Relaxed surfaces of ScTaRu2 (Fm-3m)

Miller indices refer to the conventional cell with roughly a = 6.3 Å. A slab's termination, or an adsorbate's site, needn't be the most stable one. Unless it was free, the lattice is the bulk crystal's, which may come from another functional.

A (110) slab (8 Ru, 4 Sc and 4 Ta atoms), relaxed in RPBE:
16
Lattice="4.5249 0 0 0 6.3992 0 0 0 21.6874" pbc="T T F"
Sc 0 0 7.195
Ru 2.262 1.664 7.58
Ta 0 3.2 7.633
Ru 2.262 4.735 7.58
Ta 2.262 0 9.572
Ru 0 1.579 9.694
Ru 0 4.821 9.694
Sc 2.262 3.2 9.779
Sc 0 0 11.909
Ru 2.262 1.621 11.993
Ru 2.262 4.778 11.993
Ta 0 3.2 12.115
Ta 2.262 0 14.055
Ru 0 1.536 14.107
Ru 0 4.863 14.107
Sc 2.262 3.2 14.493

A (110) slab with O added as an adsorbate (1 O, 16 Ru, 8 Sc and 8 Ta atoms), relaxed in RPBE with the first 16 atoms held:
33
Lattice="4.5249 6.3992 0 -4.5249 6.3992 0 0 0 21.6874" pbc="T T F"
Sc 0 0 5.945
Sc 0 6.399 5.945
Ru -2.262 4.735 6.33
Ru 2.262 4.735 6.33
Ru -2.262 8.063 6.33
Ru 2.262 8.063 6.33
Ta 0 3.2 6.383
Ta 0 9.599 6.383
Ta -2.262 6.399 8.322
Ta 2.262 6.399 8.322
Ru 0 1.579 8.444
Ru 0 4.821 8.444
Ru 0 7.978 8.444
Ru 0 11.22 8.444
Sc -2.262 3.2 8.529
Sc 2.262 3.2 8.529
Ru 2.262 4.787 10.717
Sc -4.513 6.404 10.666
Sc -0.019 6.402 10.671
Ru -2.268 8.023 10.712
Ru 2.26 8.027 10.738
Ru -2.262 4.793 10.753
Ta -0.002 9.595 10.846
Ta 0.017 3.196 10.858
Ru 0.005 1.529 12.849
Ta 2.248 6.404 12.816
Ru -0.011 7.962 12.835
Ru -0.129 11.269 12.83
Ru 0.138 4.859 12.857
Ta -2.259 6.39 12.925
Sc 2.25 3.206 13.234
Sc -2.249 3.245 13.269
O -1.654 5.002 14.152

A (110) slab with O added as an adsorbate (1 O, 16 Ru, 8 Sc and 8 Ta atoms), relaxed in RPBE with the first 16 atoms held:
33
Lattice="4.5249 6.3992 0 -4.5249 6.3992 0 0 0 21.6874" pbc="T T F"
Sc 0 0 5.945
Sc 0 6.399 5.945
Ru -2.262 4.735 6.33
Ru 2.262 4.735 6.33
Ru -2.262 8.063 6.33
Ru 2.262 8.063 6.33
Ta 0 3.2 6.383
Ta 0 9.599 6.383
Ta -2.262 6.399 8.322
Ta 2.262 6.399 8.322
Ru 0 1.579 8.444
Ru 0 4.821 8.444
Ru 0 7.978 8.444
Ru 0 11.22 8.444
Sc -2.262 3.2 8.529
Sc 2.262 3.2 8.529
Ru -2.262 4.763 10.696
Ru 2.262 4.778 10.738
Sc -4.509 6.399 10.668
Sc -0.016 6.399 10.668
Ru 2.262 8.014 10.733
Ta -0.007 3.207 10.846
Ru -2.262 8.006 10.755
Ta 0.007 9.607 10.846
Ru -0.012 4.861 12.833
Ta 2.262 6.402 12.833
Ru 0.012 11.26 12.833
Ru -0.139 1.539 12.852
Ta -2.262 6.378 12.922
Ru 0.139 7.938 12.852
Sc -2.262 9.574 13.245
Sc 2.262 9.584 13.245
O -2.262 7.787 14.223
